Relaxed crystal structures

Eu6N3Br2F (P-3m1), relaxed in r2SCAN:
{"group": "P-3m1", "cell": {"a": 3.735, "c": 20.534}, "sites": [["Eu", "2c", 0, 0, 0.2912], ["Eu", "2d", "1/3", "2/3", 0.0649], ["Eu", "2d", "1/3", "2/3", 0.5786], ["N", "1a", 0, 0, 0], ["N", "2d", "1/3", "2/3", 0.3564], ["Br", "2d", "1/3", "2/3", 0.8219], ["F", "1b", 0, 0, 0.5]]}

Eu6Sn2NF (Fm-3m), relaxed in r2SCAN:
{"group": "Fm-3m", "cell": {"a": 10.12}, "sites": [["Eu", "24e", 0.2426, 0, 0], ["Sn", "8c", 0.25, 0.25, 0.25], ["N", "4a", 0, 0, 0], ["F", "4b", 0.5, 0.5, 0.5]]}

Eu6Sn2CF (Fm-3m), relaxed in r2SCAN:
{"group": "Fm-3m", "cell": {"a": 10.218}, "sites": [["Eu", "24e", 0.2437, 0, 0], ["Sn", "8c", 0.25, 0.25, 0.25], ["C", "4a", 0, 0, 0], ["F", "4b", 0.5, 0.5, 0.5]]}

Eu6Pb2NF (Fm-3m), relaxed in r2SCAN:
{"group": "Fm-3m", "cell": {"a": 10.181}, "sites": [["Eu", "24e", 0.2421, 0, 0], ["Pb", "8c", 0.25, 0.25, 0.25], ["N", "4a", 0, 0, 0], ["F", "4b", 0.5, 0.5, 0.5]]}

EuZnPF (P4/nmm), relaxed in r2SCAN:
{"group": "P4/nmm", "origin": 2, "cell": {"a": 3.983, "c": 8.833}, "sites": [["Eu", "2c", 0.25, 0.25, 0.1664], ["P", "2c", 0.25, 0.25, 0.6655], ["Zn", "2b", 0.75, 0.25, 0.5], ["F", "2a", 0.75, 0.25, 0]]}

Eu4Be3Ge3F2 (R3m), relaxed in r2SCAN:
{"group": "R3m", "cell": {"a": 4.005, "c": 49.711}, "sites": [["Eu", "3a", 0, 0, 0], ["Eu", "3a", 0, 0, 0.088], ["Eu", "3a", 0, 0, 0.1754], ["Eu", "3a", 0, 0, 0.2635], ["Be", "3a", 0, 0, 0.3789], ["Be", "3a", 0, 0, 0.7987], ["Be", "3a", 0, 0, 0.8845], ["Ge", "3a", 0, 0, 0.7104], ["Ge", "3a", 0, 0, 0.4645], ["Ge", "3a", 0, 0, 0.5533], ["F", "3a", 0, 0, 0.9493], ["F", "3a", 0, 0, 0.3143]]}

Eu4Be3Si3F2 (R3m), relaxed in r2SCAN:
{"group": "R3m", "cell": {"a": 3.97, "c": 49.536}, "sites": [["Eu", "3a", 0, 0, 0], ["Eu", "3a", 0, 0, 0.0877], ["Eu", "3a", 0, 0, 0.1748], ["Eu", "3a", 0, 0, 0.2626], ["Be", "3a", 0, 0, 0.3786], ["Be", "3a", 0, 0, 0.7982], ["Be", "3a", 0, 0, 0.8839], ["Si", "3a", 0, 0, 0.7103], ["Si", "3a", 0, 0, 0.4642], ["Si", "3a", 0, 0, 0.5525], ["F", "3a", 0, 0, 0.9488], ["F", "3a", 0, 0, 0.3139]]}

Li3Eu4As3F2 (R3m), relaxed in r2SCAN:
{"group": "R3m", "cell": {"a": 4.328, "c": 46.221}, "sites": [["Eu", "3a", 0, 0, 0], ["Eu", "3a", 0, 0, 0.0873], ["Eu", "3a", 0, 0, 0.1755], ["Eu", "3a", 0, 0, 0.2638], ["Li", "3a", 0, 0, 0.3767], ["Li", "3a", 0, 0, 0.7981], ["Li", "3a", 0, 0, 0.8864], ["As", "3a", 0, 0, 0.7103], ["As", "3a", 0, 0, 0.4626], ["As", "3a", 0, 0, 0.5539], ["F", "3a", 0, 0, 0.9471], ["F", "3a", 0, 0, 0.3173]]}
